Relaxed point defects in V4SiGe3Zr4 (Cmcm)

Each is one defect in a periodic cell, named by the atoms that it adds and removes. Nearby atoms may have rearranged, and its site needn't be the most stable one. Unless it was free, the lattice is the bulk crystal's, which may come from another functional.

One Zr vacancy (Ge24Si8V32Zr31), relaxed in r2SCAN:
95
Lattice="10.5879 0 0 0 0 10.589 0 -14.5187 0" pbc="T T T"
Zr 0 -11.966 0.022
Zr 5.294 -11.964 0.02
Ge 0 -9.1 0.005
Ge 5.294 -9.1 0.004
Zr 2.65 -4.707 0.019
Zr 7.938 -4.707 0.019
Ge 2.645 -1.849 0.008
Ge 7.943 -1.849 0.008
V 3.984 -14.514 1.337
V 6.605 -14.514 1.338
V 1.337 -7.242 1.34
V 3.954 -7.245 1.336
V 6.633 -7.245 1.336
V 9.251 -7.242 1.34
V 1.302 -0.001 1.347
V 9.286 -0.001 1.348
Zr 2.651 -11.967 2.644
Zr 7.937 -11.967 2.644
Zr 0 -9.853 2.648
Zr 5.294 -9.855 2.646
Ge 2.648 -9.129 2.646
Ge 7.94 -9.129 2.646
Zr 0 -4.721 2.642
Zr 5.294 -4.718 2.643
Zr 2.649 -2.584 2.644
Zr 7.939 -2.584 2.645
Si 0 -12.681 2.657
Si 5.294 -12.688 2.651
Si 2.641 -5.406 2.651
Si 7.947 -5.406 2.65
Ge 0 -1.899 2.726
Ge 5.294 -1.874 2.651
V 1.306 -14.517 3.96
V 9.283 -14.517 3.961
V 1.339 -7.256 3.953
V 9.249 -7.256 3.953
V 3.952 -7.242 3.957
V 6.635 -7.242 3.956
V 3.976 -0.001 3.97
V 6.61 -0.002 3.97
Ge 2.639 -12.674 5.301
Ge 7.948 -12.674 5.301
Zr 0 -11.965 5.277
Zr 5.294 -11.969 5.274
Zr 2.646 -9.815 5.314
Zr 7.941 -9.815 5.314
Ge 0 -9.105 5.288
Ge 5.294 -9.1 5.287
Ge 0 -5.42 5.301
Ge 5.294 -5.409 5.3
Zr 2.649 -4.709 5.269
Zr 7.94 -4.711 5.269
Zr 5.294 -2.536 5.314
Ge 2.57 -1.876 5.29
Ge 8.019 -1.875 5.291
V 1.341 -7.277 6.634
V 3.954 -7.261 6.63
V 6.633 -7.261 6.63
V 9.247 -7.277 6.633
V 1.309 -0.02 6.63
V 3.978 -0.02 6.62
V 6.608 -0.021 6.62
V 9.278 -0.02 6.632
Ge 0 -12.652 7.935
Ge 5.294 -12.655 7.938
Zr 2.651 -11.92 7.946
Zr 7.937 -11.92 7.946
Zr 0 -9.806 7.941
Zr 5.294 -9.807 7.941
Si 2.648 -9.096 7.942
Si 7.94 -9.096 7.942
Ge 2.641 -5.371 7.933
Ge 7.947 -5.372 7.933
Zr 0 -4.676 7.942
Zr 5.294 -4.669 7.943
Zr 2.654 -2.532 7.945
Zr 7.935 -2.532 7.944
Si 0 -1.849 7.899
Si 5.294 -1.842 7.939
V 1.337 -7.261 9.248
V 3.955 -7.264 9.247
V 6.632 -7.264 9.247
V 9.251 -7.261 9.248
V 1.305 -0.016 9.254
V 3.984 -0.015 9.252
V 6.604 -0.015 9.253
V 9.283 -0.016 9.254
Ge 2.644 -12.679 10.584
Ge 7.944 -12.678 10.585
Zr 2.647 -9.816 10.569
Zr 7.941 -9.816 10.569
Ge 0 -5.409 10.58
Ge 5.294 -5.411 10.581
Zr 5.294 -2.551 10.57
Zr 0 -2.537 10.573

One V vacancy (Ge24Si8V31Zr32, net moment 2.5 μB), relaxed in r2SCAN:
95
Lattice="10.5879 0 0 0 0 10.589 0 -14.5187 0" pbc="T T T"
Zr 0 -11.961 0.016
Zr 5.292 -11.96 0.02
Ge 5.29 -9.103 0.009
Ge 10.586 -9.105 0.004
Zr 2.643 -4.702 0.024
Zr 7.938 -4.711 0.016
Ge 7.939 -1.854 0.003
Ge 2.648 -1.835 0.008
V 4.014 -14.509 1.312
V 6.615 -14.509 1.323
V 9.268 -14.507 1.327
V 3.951 -7.25 1.343
V 1.333 -7.249 1.342
V 6.622 -7.249 1.341
V 9.244 -7.249 1.33
V 1.309 -14.506 1.383
Si 5.293 -12.686 2.645
Si 10.566 -12.672 2.629
Zr 7.935 -11.97 2.646
Zr 10.582 -9.85 2.642
Ge 7.938 -9.13 2.645
Si 2.645 -5.412 2.65
Si 7.939 -5.421 2.645
Zr 10.583 -4.708 2.643
Zr 7.942 -2.594 2.646
Ge 5.296 -1.867 2.645
Ge 10.583 -1.858 2.641
Zr 2.641 -11.995 2.654
Zr 5.29 -9.854 2.651
Ge 2.644 -9.142 2.65
Zr 5.291 -4.712 2.651
Zr 2.644 -2.578 2.653
V 3.951 -14.509 3.954
V 6.596 -14.509 3.955
V 9.321 -14.505 3.957
V 1.336 -7.25 3.96
V 3.953 -7.25 3.962
V 6.631 -7.25 3.958
V 9.256 -7.25 3.955
Ge 2.653 -12.686 5.309
Ge 7.939 -12.684 5.299
Zr 0.005 -11.988 5.269
Zr 5.293 -11.963 5.275
Zr 2.652 -9.821 5.32
Zr 7.943 -9.818 5.309
Ge 0.002 -9.117 5.287
Ge 5.296 -9.106 5.291
Ge 0.003 -5.402 5.298
Ge 5.296 -5.414 5.302
Zr 2.652 -4.7 5.28
Zr 7.944 -4.701 5.27
Zr 5.296 -2.558 5.314
Zr 0.008 -2.533 5.309
Ge 2.657 -1.837 5.297
Ge 7.942 -1.835 5.287
V 1.34 -7.27 6.627
V 3.963 -7.27 6.637
V 6.639 -7.269 6.625
V 9.259 -7.269 6.623
V 1.306 -0.014 6.601
V 3.991 -0.011 6.638
V 6.594 -0.01 6.639
V 9.253 -0.01 6.662
Ge -0.001 -12.653 7.942
Ge 5.296 -12.643 7.944
Zr 2.648 -11.924 7.943
Zr 7.941 -11.923 7.939
Zr 0.004 -9.808 7.939
Zr 5.298 -9.8 7.945
Si 2.649 -9.098 7.944
Si 7.945 -9.096 7.937
Ge 2.649 -5.389 7.944
Ge 7.945 -5.391 7.938
Zr 0.004 -4.665 7.94
Zr 5.298 -4.673 7.945
Zr 2.648 -2.549 7.945
Zr 7.942 -2.55 7.94
Si 5.297 -1.845 7.944
Si 10.587 -1.834 7.944
V 9.256 -7.269 9.243
V 1.309 -0.011 9.248
V 3.994 -0.011 9.243
V 1.337 -7.27 9.253
V 3.953 -7.269 9.261
V 6.631 -7.269 9.252
V 6.606 -0.011 9.251
V 9.266 -0.009 9.263
Ge 2.647 -12.683 10.583
Ge 7.937 -12.664 10.579
Zr 2.643 -9.817 10.573
Zr 7.936 -9.808 10.564
Ge 5.291 -5.416 10.586
Ge 10.586 -5.413 10.581
Zr 0.001 -2.556 10.57
Zr 5.293 -2.559 10.569

One Ge vacancy (Ge23Si8V32Zr32), relaxed in r2SCAN:
95
Lattice="10.5879 0 0 0 0 10.589 0 -14.5187 0" pbc="T T T"
Zr 0 -11.967 0.024
Zr 5.294 -11.962 0.022
Ge 0 -9.104 0.009
Ge 5.294 -9.101 0.007
Zr 2.642 -4.695 0.025
Zr 7.946 -4.695 0.025
Ge 2.637 -1.849 0.016
Ge 7.951 -1.849 0.016
V 3.986 -14.51 1.336
V 6.603 -14.51 1.336
V 1.331 -7.242 1.341
V 3.954 -7.246 1.337
V 6.634 -7.246 1.337
V 9.257 -7.242 1.341
V 1.308 -0.004 1.337
V 9.281 -0.005 1.339
Si 0 -12.713 2.647
Si 5.294 -12.678 2.647
Zr 2.643 -11.975 2.647
Zr 7.945 -11.975 2.647
Zr 0 -9.863 2.647
Zr 5.294 -9.849 2.647
Ge 2.644 -9.128 2.647
Ge 7.944 -9.128 2.647
Si 2.644 -5.414 2.647
Si 7.943 -5.414 2.647
Zr 0 -4.703 2.647
Zr 5.294 -4.71 2.647
Zr 2.637 -2.58 2.647
Zr 7.951 -2.58 2.647
Ge 5.294 -1.883 2.647
V 3.985 -14.51 3.959
V 6.602 -14.51 3.959
V 1.331 -7.242 3.953
V 3.954 -7.246 3.957
V 6.634 -7.246 3.957
V 9.257 -7.242 3.953
V 1.307 -0.005 3.955
V 9.28 -0.004 3.957
Ge 2.65 -12.675 5.304
Ge 7.937 -12.674 5.304
Zr 0 -11.967 5.27
Zr 5.294 -11.962 5.272
Zr 2.647 -9.814 5.314
Zr 7.941 -9.814 5.314
Ge 0 -9.104 5.286
Ge 5.294 -9.101 5.287
Ge 0 -5.408 5.299
Ge 5.294 -5.412 5.3
Zr 2.642 -4.695 5.269
Zr 7.946 -4.695 5.269
Zr 5.294 -2.554 5.316
Zr 0 -2.542 5.313
Ge 2.637 -1.849 5.278
Ge 7.951 -1.849 5.278
V 1.336 -7.266 6.628
V 3.958 -7.268 6.631
V 6.63 -7.268 6.631
V 9.252 -7.266 6.628
V 1.311 -0.011 6.632
V 3.984 -0.009 6.631
V 6.604 -0.009 6.631
V 9.277 -0.011 6.633
Ge 5.294 -12.653 7.942
Ge 0 -12.647 7.942
Zr 2.645 -11.926 7.942
Zr 7.943 -11.926 7.942
Zr 0 -9.804 7.942
Zr 5.294 -9.804 7.942
Si 2.646 -9.094 7.942
Si 7.942 -9.094 7.942
Ge 2.647 -5.388 7.942
Ge 7.941 -5.388 7.942
Zr 0 -4.665 7.942
Zr 5.294 -4.665 7.942
Zr 2.648 -2.546 7.942
Zr 7.94 -2.546 7.942
Si 0 -1.85 7.942
Si 5.294 -1.835 7.942
V 1.336 -7.266 9.256
V 3.958 -7.268 9.252
V 6.63 -7.268 9.252
V 9.252 -7.266 9.256
V 1.311 -0.011 9.25
V 3.984 -0.009 9.252
V 6.604 -0.009 9.252
V 9.277 -0.011 9.251
Ge 2.651 -12.674 10.579
Ge 7.938 -12.675 10.58
Zr 2.647 -9.814 10.57
Zr 7.941 -9.814 10.57
Ge 0 -5.408 10.585
Ge 5.294 -5.412 10.583
Zr 5.294 -2.554 10.567
Zr 0 -2.542 10.57

One Si vacancy (Ge24Si7V32Zr32), relaxed in r2SCAN:
95
Lattice="10.5879 0 0 0 0 10.589 0 -14.5187 0" pbc="T T T"
Ge 2.639 -12.667 0.003
Ge 7.949 -12.668 0.003
Zr 0 -11.973 0.013
Zr 5.294 -11.963 0.019
Ge 0 -9.111 0.006
Ge 5.294 -9.105 0.005
Zr 2.646 -4.706 0.02
Zr 7.941 -4.706 0.02
Ge 2.652 -1.848 0.001
Ge 7.936 -1.848 0.001
V 1.318 -14.503 1.329
V 3.984 -14.509 1.334
V 6.604 -14.509 1.334
V 9.27 -14.503 1.33
V 1.331 -7.255 1.34
V 3.955 -7.252 1.337
V 6.633 -7.252 1.337
V 9.256 -7.255 1.34
Si 5.294 -12.676 2.647
Zr 2.665 -11.98 2.647
Zr 7.923 -11.98 2.647
Zr 5.294 -9.854 2.647
Zr 0 -9.834 2.647
Ge 2.646 -9.134 2.647
Ge 7.941 -9.134 2.647
Si 2.644 -5.424 2.647
Si 7.943 -5.424 2.647
Zr 0 -4.702 2.647
Zr 5.294 -4.716 2.647
Zr 2.644 -2.593 2.647
Zr 7.944 -2.593 2.647
Ge 5.294 -1.872 2.647
Ge 0 -1.836 2.647
V 1.318 -14.503 3.965
V 3.984 -14.509 3.961
V 6.604 -14.509 3.961
V 9.27 -14.503 3.965
V 1.332 -7.255 3.955
V 3.955 -7.252 3.958
V 6.633 -7.252 3.958
V 9.256 -7.255 3.954
Ge 2.639 -12.668 5.291
Ge 7.949 -12.667 5.291
Zr 0 -11.973 5.281
Zr 5.294 -11.963 5.275
Zr 2.643 -9.824 5.309
Zr 7.945 -9.824 5.309
Ge 0 -9.111 5.288
Ge 5.294 -9.105 5.289
Ge 0 -5.415 5.298
Ge 5.294 -5.417 5.299
Zr 2.646 -4.706 5.274
Zr 7.941 -4.706 5.274
Zr 0 -2.554 5.312
Zr 5.294 -2.557 5.312
Ge 2.652 -1.848 5.293
Ge 7.936 -1.848 5.293
V 1.335 -7.272 6.629
V 3.958 -7.27 6.632
V 6.63 -7.27 6.632
V 9.253 -7.272 6.629
V 1.313 -0.01 6.631
V 3.985 -0.011 6.632
V 6.603 -0.011 6.632
V 9.274 -0.01 6.631
Ge 5.294 -12.651 7.942
Ge 0 -12.642 7.942
Zr 2.648 -11.926 7.942
Zr 7.939 -11.926 7.942
Zr 0 -9.809 7.942
Zr 5.294 -9.807 7.942
Si 2.647 -9.098 7.942
Si 7.941 -9.098 7.942
Ge 2.646 -5.393 7.942
Ge 7.942 -5.393 7.942
Zr 0 -4.67 7.942
Zr 5.294 -4.67 7.942
Zr 2.645 -2.548 7.942
Zr 7.943 -2.548 7.942
Si 0 -1.839 7.942
Si 5.294 -1.834 7.942
V 1.335 -7.272 9.255
V 3.958 -7.27 9.252
V 6.63 -7.27 9.252
V 9.253 -7.272 9.255
V 1.313 -0.01 9.252
V 3.985 -0.011 9.252
V 6.603 -0.011 9.252
V 9.275 -0.01 9.253
Zr 2.642 -9.824 10.574
Zr 7.945 -9.824 10.574
Ge 0 -5.415 10.585
Ge 5.294 -5.417 10.584
Zr 0 -2.554 10.572
Zr 5.294 -2.557 10.571
